Relaxed point defects in Cu2Al2Te3Se (C2)

Each is one defect in a periodic cell, named by the atoms that it adds and removes. Nearby atoms may have rearranged, and its site needn't be the most stable one. Unless it was free, the lattice is the bulk crystal's, which may come from another functional.

Se in place of one Cu atom (Al12Cu11Se7Te18, charge +1), loosely relaxed in r2SCAN+rVV10:
48
Lattice="3.9038 -8.8529 5.2976 3.9038 8.8529 5.2976 -5.2689 0 10.5766" pbc="T T T"
Te 1.245 4.338 4.05
Te 1.417 -1.682 4.081
Se -0.07 0.585 4.194
Te 3.883 1.417 5.322
Te 3.888 7.326 5.277
Cu 2.05 3.051 6.104
Cu 1.981 -3.064 6.166
Te 0.112 1.525 6.759
Al 4.49 -6.028 7.327
Al 4.477 -0.201 7.295
Al 4.417 5.746 7.294
Se 2.403 -7.238 7.519
Se 2.604 -1.597 7.972
Se 2.578 4.393 8.006
Al 0.574 -6.026 8.568
Al 0.708 -0.267 8.629
Al 0.677 5.775 8.639
Te -1.409 -1.597 9.307
Te 5.115 1.399 9.252
Te -1.373 4.299 9.303
Cu -3.338 -0.007 9.816
Cu 3.183 2.948 9.85
Cu 3.189 -2.975 9.87
Te 1.245 -4.499 10.584
Te 1.247 1.418 10.583
Te 1.287 7.285 10.66
Cu 5.785 -0.088 11.189
Cu -0.672 -2.946 11.343
Cu -0.691 2.932 11.351
Te -2.657 1.376 11.841
Te 3.874 -1.593 11.899
Te 3.826 4.347 11.876
Al 1.745 -6.064 12.615
Al 1.837 -0.142 12.612
Al 1.718 5.695 12.631
Se -0.093 -7.479 13.239
Se -0.03 -1.548 13.211
Se -0.104 4.262 13.281
Al -1.873 -0.118 13.833
Al -1.953 5.71 13.844
Al -1.958 -6.051 13.864
Te 2.504 1.354 14.65
Cu 0.61 -2.945 15.075
Cu 0.566 2.93 15.187
Te -1.323 -4.431 15.842
Cu 3.257 -0.05 16.655
Te 1.287 -1.596 17.143
Te 1.258 4.373 17.182

Te in place of one Cu atom (Al12Cu11Se6Te19, charge +3), loosely relaxed in r2SCAN+rVV10:
48
Lattice="3.9038 -8.8529 5.2976 3.9038 8.8529 5.2976 -5.2689 0 10.5766" pbc="T T T"
Te 1.474 -1.802 4.01
Te 1.266 4.369 4.052
Te -0.717 -0.036 4.35
Te 3.897 1.425 5.315
Cu 1.976 2.958 6.049
Cu 2.019 -3.023 6.179
Te 0.051 1.487 6.79
Al 4.419 5.67 7.197
Al 4.576 -5.888 7.259
Al 4.479 -0.168 7.302
Se 2.509 -7.11 7.513
Se 2.621 -1.574 7.97
Se 2.572 4.332 7.952
Al 0.66 5.696 8.506
Al 0.632 -5.95 8.55
Al 0.752 -0.253 8.699
Te 5.133 1.395 9.273
Te -1.37 4.278 9.322
Te -1.39 -1.549 9.351
Cu -3.335 0.02 9.83
Cu 3.203 2.952 9.821
Cu 3.227 -2.926 9.874
Te 1.282 -4.443 10.583
Te 1.285 1.455 10.614
Te 1.021 7.149 10.748
Cu 5.86 -0.005 11.259
Cu -0.645 -2.929 11.356
Cu -0.674 2.927 11.384
Te -2.651 1.395 11.85
Te 3.863 4.38 11.826
Te 3.935 -1.531 11.888
Al 1.703 -6.028 12.607
Al 1.871 -0.119 12.625
Al 1.829 5.646 12.777
Se -0.012 -1.519 13.201
Se -0.092 -7.476 13.254
Se -0.086 4.292 13.277
Al -1.967 -6.057 13.844
Al -1.845 -0.081 13.826
Al -1.93 5.748 13.861
Te 2.56 1.403 14.635
Cu 0.632 -2.926 15.036
Cu 0.581 2.934 15.155
Te -1.311 -4.391 15.787
Te -1.361 7.357 15.858
Cu 3.16 0.016 16.68
Te 1.259 -1.608 17.127
Te 1.303 4.361 17.145

Te in place of one Cu atom (Al12Cu11Se6Te19, charge +1), loosely relaxed in r2SCAN+rVV10:
48
Lattice="3.9038 -8.8529 5.2976 3.9038 8.8529 5.2976 -5.2689 0 10.5766" pbc="T T T"
Te 1.444 -1.723 4.063
Te -0.213 0.647 4.115
Te 1.251 4.365 4.056
Te 3.864 1.395 5.307
Cu 2.062 3.064 6.091
Cu 1.994 -3.082 6.166
Te 0.127 1.548 6.849
Se 2.31 -7.113 7.306
Al 4.455 -0.214 7.283
Al 4.44 5.724 7.285
Al 4.504 -6.047 7.361
Se 2.592 -1.61 7.978
Se 2.592 4.393 8.008
Al 0.547 -6.011 8.549
Al 0.712 -0.278 8.671
Al 0.694 5.77 8.656
Te 5.107 1.397 9.218
Te -1.411 -1.607 9.326
Te -1.377 4.328 9.326
Cu -3.33 -0.007 9.822
Cu 3.185 -2.966 9.886
Cu 3.192 2.95 9.857
Te 1.269 -4.529 10.584
Te 1.27 1.414 10.613
Te 1.266 7.268 10.696
Cu 5.779 -0.131 11.131
Cu -0.649 -2.979 11.334
Cu -0.668 2.94 11.346
Te -2.634 1.385 11.829
Te 3.885 -1.601 11.917
Te 3.796 4.379 11.878
Al 1.853 -0.148 12.629
Al 1.751 -6.057 12.655
Al 1.695 5.688 12.659
Se -0.02 -1.555 13.191
Se -0.088 -7.479 13.251
Se -0.112 4.244 13.306
Al -1.867 -0.133 13.808
Al -1.945 5.718 13.842
Al -1.948 -6.046 13.88
Te 2.513 1.345 14.662
Cu 0.609 -2.909 15.074
Cu 0.558 2.897 15.2
Te -1.287 -4.426 15.853
Te -1.359 7.318 15.858
Cu 3.258 -0.042 16.67
Te 1.284 -1.581 17.15
Te 1.275 4.349 17.172

Te in place of one Cu atom (Al12Cu11Se6Te19, charge +2, atomic moments summing to 0.7 μB), loosely relaxed in r2SCAN+rVV10:
48
Lattice="3.9038 -8.8529 5.2976 3.9038 8.8529 5.2976 -5.2689 0 10.5766" pbc="T T T"
Te -0.897 -0.37 3.622
Te 1.484 -1.843 4.025
Te 1.283 4.38 4.111
Te 3.884 1.445 5.334
Cu 1.881 2.884 6.116
Cu 2.013 -3.002 6.265
Te -0.037 1.294 6.571
Al 4.473 5.608 7.249
Al 4.599 -5.836 7.301
Al 4.5 -0.137 7.332
Se 2.442 -6.88 7.423
Se 2.619 -1.507 8.011
Se 2.569 4.298 7.967
Al 0.597 -5.866 8.601
Al 0.713 -0.126 8.612
Al 0.649 5.657 8.564
Te -1.411 4.291 9.321
Te -1.346 -1.54 9.392
Te 5.202 1.341 9.37
Cu -3.295 0.027 9.83
Cu 3.255 2.923 9.837
Cu 3.213 -2.926 9.86
Te 1.276 1.475 10.609
Te 1.287 -4.427 10.657
Te 1.046 7.229 10.691
Cu -0.684 -2.968 11.395
Cu -0.69 2.944 11.369
Cu 5.959 -0.11 11.483
Te 3.824 4.426 11.845
Te 3.898 -1.572 11.908
Te -2.664 1.404 11.882
Al 1.853 -6.104 12.613
Al 1.852 -0.097 12.61
Al 1.815 5.748 12.759
Se -0.027 -1.498 13.203
Se -0.048 -7.446 13.277
Se -0.077 4.335 13.252
Al -1.919 -6.054 13.906
Al -1.875 -0.09 13.867
Al -1.933 5.753 13.864
Te 2.566 1.408 14.627
Cu 0.638 -2.866 15.046
Cu 0.557 2.917 15.097
Te -1.295 -4.334 15.821
Te -1.279 7.309 15.875
Cu 3.166 0.073 16.711
Te 1.282 -1.574 17.147
Te 1.307 4.254 17.135

Cu in place of one Se atom (Al12Cu13Se5Te18, charge -1), relaxed in r2SCAN+rVV10:
48
Lattice="3.9038 -8.8529 5.2976 3.9038 8.8529 5.2976 -5.2689 0 10.5766" pbc="T T T"
Te 1.104 -1.409 3.975
Te 3.804 1.385 5.306
Cu 1.902 3.036 5.936
Cu 1.896 -2.925 5.957
Te -0.021 1.408 6.574
Te 0.146 -4.67 6.748
Al 4.257 -6.461 6.963
Al 4.487 -0.175 7.309
Al 4.455 5.766 7.356
Se 2.608 -1.582 7.927
Se 2.598 4.295 7.918
Cu 2.68 -7.761 8.182
Al 0.732 -0.168 8.544
Al 0.734 5.747 8.477
Al 0.87 -6.367 8.879
Te 5.04 -4.664 9.089
Te -1.362 -1.559 9.263
Te 5.232 1.432 9.268
Te -1.33 4.383 9.298
Cu -3.353 -0.013 9.804
Cu 3.315 -2.909 9.901
Cu 3.286 3.014 9.894
Cu 1.912 -8.137 10.353
Te 1.272 -4.378 10.639
Te 1.369 1.393 10.567
Te 1.317 7.119 10.645
Cu 6.677 0.565 11.201
Cu -0.684 -2.889 11.34
Cu -0.545 2.951 11.266
Te -2.503 1.395 11.768
Te 4.101 -1.395 11.882
Al 1.841 -5.995 12.607
Al 1.891 -0.173 12.634
Al 1.927 5.573 12.685
Se -0.028 -7.428 13.214
Se -0.038 -1.541 13.234
Se -0.055 4.278 13.226
Al -1.906 -5.983 13.778
Al -1.974 -0.173 13.799
Al -2.016 5.614 13.791
Te 2.396 1.404 14.658
Cu 0.61 -2.914 15.126
Cu 0.433 2.94 15.169
Te -1.356 -4.436 15.806
Te -1.351 7.207 15.794
Cu 3.38 0.005 16.581
Te 1.25 4.396 17.109
Te 1.335 -1.54 17.163

Cu in place of one Se atom (Al12Cu13Se5Te18, charge -3), loosely relaxed in r2SCAN+rVV10:
48
Lattice="3.9038 -8.8529 5.2976 3.9038 8.8529 5.2976 -5.2689 0 10.5766" pbc="T T T"
Te 1.304 4.414 4.022
Te 1.253 -1.549 4.072
Cu -0.599 0.297 4.349
Te 3.791 7.524 5.357
Cu 1.93 -3.193 6.015
Cu 1.99 3.011 6.04
Cu 2.312 -5.968 6.633
Te 0.045 1.428 6.658
Al 4.408 -0.162 7.28
Al 4.447 5.862 7.303
Se 2.541 -1.585 7.914
Se 2.578 4.446 7.931
Al 4.072 -6.652 8.123
Al 1.602 -7.498 8.349
Al 0.706 -0.144 8.615
Al 0.705 5.869 8.553
Te 5.098 1.485 9.199
Te -1.403 -1.528 9.304
Te -1.338 4.401 9.316
Cu 3.103 -3.047 9.845
Cu -3.34 0.082 9.882
Cu 3.133 3.068 9.858
Te 1.246 -4.726 10.384
Te 1.223 1.448 10.632
Te 1.324 7.416 10.606
Cu -0.561 -3.063 11.205
Cu 5.652 0.346 11.448
Cu -0.755 2.978 11.402
Te 3.823 -1.549 11.797
Te -2.785 1.482 11.959
Te 3.839 4.245 11.992
Al 1.831 -5.955 12.557
Al 1.862 5.761 12.561
Al 1.812 -0.127 12.688
Se -0.079 -1.581 13.138
Se -0.047 -7.395 13.226
Se -0.051 4.408 13.264
Al -1.925 -5.948 13.823
Al -1.954 -0.169 13.768
Al -1.934 5.828 13.924
Te 2.675 1.438 14.533
Cu 0.605 -2.851 15.074
Cu 0.615 2.913 15.078
Te -1.25 -4.508 15.843
Te -1.368 1.405 15.811
Cu 3.222 0.06 16.602
Te 1.231 4.406 17.084
Te 1.272 -1.516 17.168

Cu in place of one Se atom (Al12Cu13Se5Te18, charge -2, atomic moments summing to 0.5 μB), loosely relaxed in r2SCAN+rVV10:
48
Lattice="3.9038 -8.8529 5.2976 3.9038 8.8529 5.2976 -5.2689 0 10.5766" pbc="T T T"
Te 1.236 4.331 3.991
Te 1.243 -1.537 4.076
Cu -0.642 0.317 4.339
Te 3.773 7.475 5.343
Cu 1.921 -3.175 6.02
Cu 1.997 3.007 6.036
Cu 2.273 -6.009 6.552
Te 0.053 1.424 6.658
Al 4.416 -0.146 7.273
Al 4.45 5.847 7.312
Se 2.555 -1.569 7.914
Se 2.584 4.422 7.936
Al 4.071 -6.757 8.056
Al 1.516 -7.367 8.402
Al 0.713 5.845 8.547
Al 0.711 -0.142 8.62
Te 5.113 1.48 9.213
Te -1.4 -1.522 9.316
Te -1.345 4.399 9.32
Cu 3.131 -3.017 9.843
Cu -3.368 0.051 9.867
Cu 3.148 3.053 9.875
Te 1.267 -4.701 10.395
Te 1.22 1.45 10.645
Te 1.33 7.451 10.56
Cu -0.554 -3.045 11.223
Cu -0.763 2.975 11.406
Cu 5.689 0.359 11.5
Te 3.872 -1.514 11.811
Te -2.8 1.451 11.939
Te 3.836 4.253 12.005
Al 1.843 -5.961 12.56
Al 1.883 5.808 12.553
Al 1.819 -0.129 12.688
Se -0.039 -7.398 13.227
Se -0.067 -1.589 13.156
Se -0.048 4.441 13.228
Al -1.918 -5.957 13.824
Al -1.947 -0.172 13.782
Al -1.984 5.776 13.904
Te 2.696 1.435 14.553
Cu 0.601 -2.856 15.093
Cu 0.636 2.971 15.057
Te -1.332 1.433 15.798
Te -1.265 -4.521 15.875
Cu 3.218 0.045 16.622
Te 1.252 4.413 17.095
Te 1.269 -1.524 17.173

Cu in place of one Se atom (Al12Cu13Se5Te18, charge -4, atomic moments summing to 0.6 μB), loosely relaxed in r2SCAN+rVV10:
48
Lattice="3.9038 -8.8529 5.2976 3.9038 8.8529 5.2976 -5.2689 0 10.5766" pbc="T T T"
Te 1.295 4.34 3.902
Te 1.25 -1.596 4.059
Cu -0.762 0.192 4.093
Te 3.845 1.388 5.251
Te 3.854 7.507 5.375
Cu 1.945 -3.197 6.028
Cu 1.917 3.007 5.982
Te -0.008 1.359 6.551
Cu 2.291 -5.731 6.747
Al 4.42 -0.124 7.326
Al 4.438 5.817 7.3
Al 3.989 -6.9 7.935
Se 2.559 -1.595 7.925
Se 2.56 4.39 7.907
Al 0.691 5.826 8.521
Al 1.514 -7.01 8.62
Al 0.704 -0.149 8.552
Te -1.397 -1.548 9.279
Te -1.347 4.376 9.292
Te 5.179 1.376 9.356
Cu 3.198 2.988 9.813
Cu 3.211 -3.032 9.879
Cu -3.3 0.074 9.853
Te 1.231 -4.614 10.457
Te 1.261 7.409 10.548
Te 1.254 1.41 10.588
Cu -0.648 -3.038 11.26
Cu -0.677 2.969 11.347
Te 3.922 -1.491 11.82
Te -2.702 1.48 11.896
Te 3.779 4.27 11.939
Cu 6.13 0.465 12.011
Al 1.834 -5.993 12.544
Al 1.815 5.784 12.527
Al 1.842 -0.143 12.661
Se -0.073 -1.564 13.15
Se -0.055 -7.408 13.202
Se -0.07 4.408 13.226
Al -1.956 -5.992 13.845
Al -1.976 -0.166 13.751
Al -1.958 5.814 13.958
Te 2.583 1.472 14.521
Cu 0.611 -2.844 15.083
Cu 0.525 2.917 15.063
Te -1.232 -4.511 15.821
Cu 3.178 0.079 16.569
Te 1.198 4.349 17.094
Te 1.264 -1.515 17.178

Cu in place of one Te atom (Al12Cu13Se6Te17, charge -1), loosely relaxed in r2SCAN+rVV10:
48
Lattice="3.9038 -8.8529 5.2976 3.9038 8.8529 5.2976 -5.2689 0 10.5766" pbc="T T T"
Te 1.425 -1.75 4.11
Te 1.353 4.325 4.165
Cu -0.572 -0.157 4.528
Cu 3.896 -4.367 5.304
Te 3.899 7.401 5.292
Cu 2.017 2.929 6.182
Te 0.122 -4.472 6.643
Te 0.038 1.346 6.55
Cu 2.588 -3.7 7.171
Al 4.151 -5.672 7.318
Al 4.487 5.801 7.303
Al 4.629 -0.047 7.371
Se 2.613 -7.494 8.023
Se 2.669 -1.395 7.994
Se 2.591 4.413 7.997
Al 0.652 5.777 8.534
Al 0.694 -6.144 8.582
Al 0.719 -0.101 8.611
Te -1.353 -1.516 9.348
Te 5.383 1.595 9.306
Cu 3.223 -2.998 9.75
Cu -3.316 0.096 9.828
Cu 3.314 3.002 9.857
Te 1.268 -4.508 10.582
Te 1.265 1.563 10.584
Te 1.267 7.321 10.584
Cu 5.848 0.094 11.335
Cu -0.78 3.006 11.308
Cu -0.686 -3 11.407
Te 3.884 -1.517 11.816
Te -2.852 1.6 11.857
Al 1.842 -6.144 12.579
Al 1.811 -0.101 12.556
Al 1.883 5.775 12.631
Se -0.078 -7.485 13.146
Se -0.143 -1.397 13.163
Se -0.054 4.411 13.17
Al -2.097 -0.042 13.793
Al -1.614 -5.66 13.857
Al -1.953 5.796 13.86
Cu -0.055 -3.682 14.03
Te 2.413 -4.473 14.52
Te 2.498 1.347 14.616
Cu 0.524 2.934 14.987
Te -1.364 1.429 15.871
Cu 3.111 -0.152 16.642
Te 1.186 4.328 17.007
Te 1.114 -1.752 17.055

Cu in place of one Te atom (Al12Cu13Se6Te17, charge -3), loosely relaxed in r2SCAN+rVV10:
48
Lattice="3.9038 -8.8529 5.2976 3.9038 8.8529 5.2976 -5.2689 0 10.5766" pbc="T T T"
Te 1.259 -1.551 4.036
Cu -0.726 0.045 4.566
Cu 1.137 3.686 4.606
Te 3.817 1.365 5.293
Te 3.86 7.435 5.306
Te 3.953 -4.572 5.434
Cu 2.037 -2.963 6.037
Te 0.118 1.666 6.387
Al 4.528 -0.228 7.253
Al 4.387 5.839 7.292
Al 4.45 -5.987 7.836
Se 2.439 -7.547 7.921
Se 2.589 -1.543 7.944
Se 2.561 4.41 7.928
Al 0.739 -0.035 8.399
Al 0.66 -6.13 8.606
Al 0.714 5.785 8.586
Te -1.326 -1.484 9.22
Te 5.161 1.398 9.245
Al 6.001 -3.106 9.276
Te -1.365 4.347 9.316
Cu 3.588 -3.14 9.645
Cu -3.31 0.06 9.808
Cu 3.218 3.004 9.797
Te 1.324 -4.409 10.507
Te 1.3 1.405 10.552
Te 1.276 7.32 10.651
Cu -0.671 -2.937 11.272
Cu 5.743 -0.022 11.32
Cu -0.628 2.91 11.35
Te 3.788 -1.596 11.875
Te -2.668 1.422 11.869
Te 3.977 4.306 11.884
Al 1.86 -5.997 12.553
Al 1.789 -0.152 12.647
Al 1.869 5.655 12.63
Se -0.042 -7.4 13.19
Se 0.022 4.328 13.17
Se -0.07 -1.599 13.253
Al -1.938 -0.149 13.797
Al -1.919 -5.991 13.898
Te 2.474 1.326 14.719
Cu -1.784 3.831 14.815
Cu 0.531 2.937 15.104
Cu 0.547 -2.96 15.222
Cu 3.152 -0.145 16.753
Te 1.224 4.384 17.165
Te 1.259 -1.798 17.411

Cu in place of one Te atom (Al12Cu13Se6Te17, charge -2, atomic moments summing to 0.4 μB), relaxed in r2SCAN+rVV10:
48
Lattice="3.9038 -8.8529 5.2976 3.9038 8.8529 5.2976 -5.2689 0 10.5766" pbc="T T T"
Te 1.42 -1.743 4.098
Te 1.359 4.309 4.128
Cu -0.568 -0.144 4.529
Cu 3.881 -4.336 5.301
Te 3.902 7.408 5.294
Cu 2.022 2.924 6.156
Te 0.081 -4.476 6.613
Te 0.017 1.375 6.552
Cu 2.542 -3.717 7.191
Al 4.081 -5.654 7.257
Al 4.499 5.796 7.289
Al 4.596 -0.069 7.391
Se 2.602 -7.505 8.013
Se 2.635 -1.404 7.99
Se 2.605 4.409 7.974
Al 0.673 5.764 8.546
Al 0.72 -6.11 8.563
Al 0.709 -0.085 8.603
Te -1.346 -1.529 9.342
Te 5.38 1.567 9.285
Cu 3.237 -3.007 9.741
Cu -3.293 0.085 9.832
Cu 3.313 2.98 9.83
Te 1.271 -4.495 10.579
Te 1.261 1.571 10.582
Te 1.27 7.329 10.587
Cu 5.825 0.085 11.331
Cu -0.782 2.996 11.323
Cu -0.691 -3.003 11.416
Te 3.88 -1.532 11.823
Te -2.852 1.583 11.869
Al 1.813 -6.101 12.604
Al 1.823 -0.085 12.558
Al 1.866 5.764 12.623
Se -0.066 -7.492 13.162
Se -0.115 -1.39 13.164
Se -0.062 4.406 13.191
Al -2.074 -0.055 13.776
Al -1.552 -5.645 13.924
Al -1.957 5.799 13.871
Cu -0.028 -3.687 14.011
Te 2.443 -4.456 14.545
Te 2.52 1.366 14.617
Cu 0.526 2.928 15.013
Te -1.361 1.406 15.871
Cu 3.113 -0.136 16.652
Te 1.192 4.311 17.043
Te 1.127 -1.738 17.068

Cu in place of one Al atom (Al11Cu13Se6Te18, charge -2), relaxed in r2SCAN+rVV10:
48
Lattice="3.9038 -8.8529 5.2976 3.9038 8.8529 5.2976 -5.2689 0 10.5766" pbc="T T T"
Te 1.258 -1.523 4.012
Te 1.25 4.308 3.976
Cu -0.743 0.03 4.515
Te 3.93 -4.503 5.346
Te 3.875 1.406 5.285
Cu 1.999 -2.964 5.991
Cu 1.966 3.008 6.032
Te 0.011 1.403 6.565
Cu 4.452 -6.048 7.33
Al 4.477 -0.154 7.309
Al 4.47 5.789 7.323
Se 2.593 -7.455 7.935
Se 2.589 -1.557 7.925
Se 2.603 4.366 7.957
Al 0.746 -6.141 8.546
Al 0.717 -0.153 8.55
Al 0.699 5.745 8.562
Te -1.364 -1.551 9.296
Te 5.196 1.389 9.303
Te -1.361 4.338 9.323
Cu 3.243 -2.965 9.816
Cu 3.246 2.959 9.837
Cu -3.292 0.05 9.86
Te 1.271 -4.5 10.568
Te 1.299 1.421 10.579
Te 1.258 7.315 10.604
Cu -0.661 -2.961 11.326
Cu 5.848 0.014 11.388
Cu -0.671 2.908 11.362
Te 3.888 -1.57 11.866
Te -2.673 1.448 11.882
Te 3.926 4.341 11.888
Al 1.835 -6.051 12.615
Al 1.827 -0.162 12.618
Al 1.835 5.721 12.622
Se -0.055 -7.433 13.236
Se -0.043 -1.565 13.227
Se -0.065 4.36 13.234
Al -1.943 -0.122 13.756
Al -1.91 -5.976 13.903
Al -1.993 5.721 13.914
Te 2.503 1.398 14.609
Cu 0.542 -2.97 15.129
Cu 0.534 2.957 15.125
Te -1.354 7.363 15.876
Cu 3.222 0.011 16.648
Te 1.253 4.352 17.148
Te 1.279 -1.575 17.172

Cu in place of one Al atom (Al11Cu13Se6Te18, charge -1, atomic moments summing to 0.8 μB), relaxed in r2SCAN+rVV10:
48
Lattice="3.9038 -8.8529 5.2976 3.9038 8.8529 5.2976 -5.2689 0 10.5766" pbc="T T T"
Te 1.264 -1.533 4.009
Te 1.268 4.281 3.978
Cu -0.734 0.022 4.522
Te 3.886 1.416 5.294
Te 3.904 7.354 5.299
Cu 2.008 -2.952 6.006
Cu 1.974 2.998 6.044
Te 0.012 1.401 6.567
Cu 4.444 -6.021 7.309
Al 4.468 -0.151 7.32
Al 4.474 5.773 7.318
Se 2.622 -7.475 7.926
Se 2.589 -1.571 7.947
Se 2.595 4.367 7.959
Al 0.761 -6.146 8.532
Al 0.702 -0.154 8.556
Al 0.699 5.755 8.567
Te -1.377 -1.554 9.32
Te 5.175 1.392 9.317
Te -1.375 4.35 9.318
Cu 3.237 -3.001 9.82
Cu 3.231 2.97 9.846
Cu -3.306 0.044 9.878
Te 1.27 -4.518 10.565
Te 1.285 1.429 10.584
Te 1.257 7.323 10.608
Cu -0.65 -2.969 11.33
Cu -0.659 2.933 11.349
Cu 5.845 0.008 11.388
Te 3.895 -1.583 11.848
Te -2.663 1.474 11.865
Te 3.936 4.353 11.89
Al 1.83 -6.061 12.622
Al 1.837 -0.158 12.615
Al 1.829 5.73 12.623
Se -0.06 -7.442 13.247
Se -0.051 -1.545 13.213
Se -0.065 4.359 13.237
Al -1.949 -0.109 13.78
Al -1.928 -5.996 13.891
Al -1.992 5.734 13.894
Te 2.522 1.395 14.604
Cu 0.535 -2.949 15.11
Cu 0.548 2.951 15.116
Te -1.33 -4.495 15.9
Cu 3.22 0.012 16.651
Te 1.264 4.343 17.142
Te 1.266 -1.564 17.162

Al in place of one Se atom (Al13Cu12Se5Te18, charge -1), loosely relaxed in r2SCAN+rVV10:
48
Lattice="3.9038 -8.8529 5.2976 3.9038 8.8529 5.2976 -5.2689 0 10.5766" pbc="T T T"
Te 1.345 -1.597 3.979
Cu -0.723 -0.271 4.53
Te 3.811 1.454 5.353
Cu 2.012 -2.95 6.044
Cu 1.875 3.029 6.012
Te -0.089 1.411 6.396
Al 4.405 -6.082 7.301
Al 4.463 5.766 7.286
Al 4.476 -0.099 7.378
Al 2.581 -7.707 7.915
Se 2.575 -1.505 7.915
Se 2.576 4.379 7.911
Al 0.757 -6.082 8.54
Al 0.676 -0.096 8.453
Al 0.686 5.764 8.54
Te 5.172 -4.43 9.257
Te -1.373 -1.496 9.265
Te -1.369 4.352 9.266
Te 5.238 1.408 9.436
Cu 3.145 -2.954 9.786
Cu -3.269 0.125 9.83
Cu 3.281 3.037 9.81
Te 1.347 1.456 10.476
Te 1.164 -4.394 10.57
Te 1.135 7.321 10.605
Cu 5.88 -0.264 11.311
Cu -0.551 2.982 11.265
Cu -0.738 -2.862 11.352
Te 3.808 -1.598 11.848
Te -2.523 1.501 11.839
Te 3.893 4.42 11.869
Al 1.79 -5.987 12.531
Al 1.818 -0.061 12.591
Al 1.808 5.76 12.602
Se -0.057 -7.401 13.209
Se -0.056 -1.461 13.205
Se -0.055 4.343 13.204
Al -1.93 -0.062 13.815
Al -1.915 5.763 13.803
Al -1.91 -5.99 13.881
Te 2.413 1.501 14.573
Cu 0.619 -2.864 15.059
Cu 0.442 2.981 15.149
Te -1.283 -4.398 15.846
Te -1.254 7.324 15.8
Cu 3.156 0.129 16.587
Te 1.259 -1.494 17.141
Te 1.253 4.353 17.15

Al in place of one Se atom (Al13Cu12Se5Te18, charge -3), relaxed in r2SCAN+rVV10:
48
Lattice="3.9038 -8.8529 5.2976 3.9038 8.8529 5.2976 -5.2689 0 10.5766" pbc="T T T"
Te 1.344 -1.585 4.039
Cu -0.619 -0.029 4.651
Te 3.81 1.455 5.253
Cu 2.037 -3.006 6.042
Cu 1.929 3.076 6.009
Te 0.017 1.458 6.589
Al 4.436 -0.094 7.273
Al 4.452 5.865 7.289
Al 4.19 -6.235 7.409
Al 2.57 -7.991 7.924
Se 2.577 -1.521 7.919
Se 2.579 4.454 7.912
Al 0.954 -6.222 8.41
Al 0.705 5.862 8.544
Al 0.717 -0.094 8.562
Te 5.167 -4.454 9.235
Te 5.141 1.456 9.25
Te -1.381 -1.503 9.262
Te -1.332 4.396 9.277
Cu 3.129 -3.009 9.79
Cu -3.312 0.093 9.818
Cu 3.231 3.075 9.816
Te 1.155 -4.476 10.527
Te 1.35 1.452 10.583
Te 1.247 7.392 10.623
Cu 5.778 -0.035 11.192
Cu -0.707 -2.896 11.322
Cu -0.601 2.962 11.274
Te 3.811 -1.589 11.796
Te -2.594 1.492 11.818
Te 3.89 4.412 11.884
Al 1.817 -5.97 12.544
Al 1.795 5.755 12.576
Al 1.849 -0.096 12.661
Se -0.055 -7.38 13.204
Se -0.057 -1.496 13.205
Se -0.054 4.324 13.203
Al -1.961 -0.093 13.75
Al -1.913 5.747 13.83
Al -1.931 -5.973 13.863
Te 2.477 1.499 14.586
Cu 0.593 -2.893 15.089
Cu 0.489 2.969 15.136
Te -1.369 7.387 15.788
Te -1.269 -4.481 15.88
Cu 3.192 0.1 16.59
Te 1.266 -1.501 17.148
Te 1.22 4.395 17.136

Al in place of one Se atom (Al13Cu12Se5Te18, charge -2, atomic moments summing to 0.4 μB), loosely relaxed in r2SCAN+rVV10:
48
Lattice="3.9038 -8.8529 5.2976 3.9038 8.8529 5.2976 -5.2689 0 10.5766" pbc="T T T"
Te 1.345 -1.596 4.012
Cu -0.668 -0.165 4.6
Te 3.805 1.457 5.299
Cu 2.025 -2.979 6.049
Cu 1.897 3.056 6.015
Te -0.034 1.431 6.498
Al 4.456 -0.092 7.317
Al 4.456 5.816 7.289
Al 4.323 -6.157 7.356
Al 2.578 -7.837 7.915
Se 2.575 -1.506 7.916
Se 2.577 4.418 7.916
Al 0.837 -6.155 8.485
Al 0.696 -0.09 8.514
Al 0.692 5.812 8.538
Te 5.173 -4.437 9.249
Te -1.378 -1.497 9.265
Te 5.188 1.423 9.335
Te -1.354 4.375 9.271
Cu 3.135 -2.979 9.781
Cu -3.289 0.115 9.825
Cu 3.26 3.056 9.814
Te 1.163 -4.437 10.549
Te 1.351 1.454 10.535
Te 1.189 7.354 10.609
Cu 5.826 -0.165 11.241
Cu -0.721 -2.881 11.333
Cu -0.569 2.977 11.268
Te 3.807 -1.597 11.819
Te -2.545 1.494 11.832
Te 3.891 4.416 11.879
Al 1.806 -5.98 12.541
Al 1.834 -0.082 12.627
Al 1.807 5.763 12.589
Se -0.058 -7.388 13.208
Se -0.057 -1.482 13.203
Se -0.054 4.342 13.201
Al -1.946 -0.083 13.786
Al -1.915 5.761 13.814
Al -1.926 -5.982 13.868
Te 2.439 1.496 14.583
Cu 0.599 -2.882 15.076
Cu 0.463 2.979 15.139
Te -1.307 7.355 15.794
Te -1.281 -4.443 15.865
Cu 3.177 0.113 16.591
Te 1.262 -1.497 17.14
Te 1.234 4.377 17.138
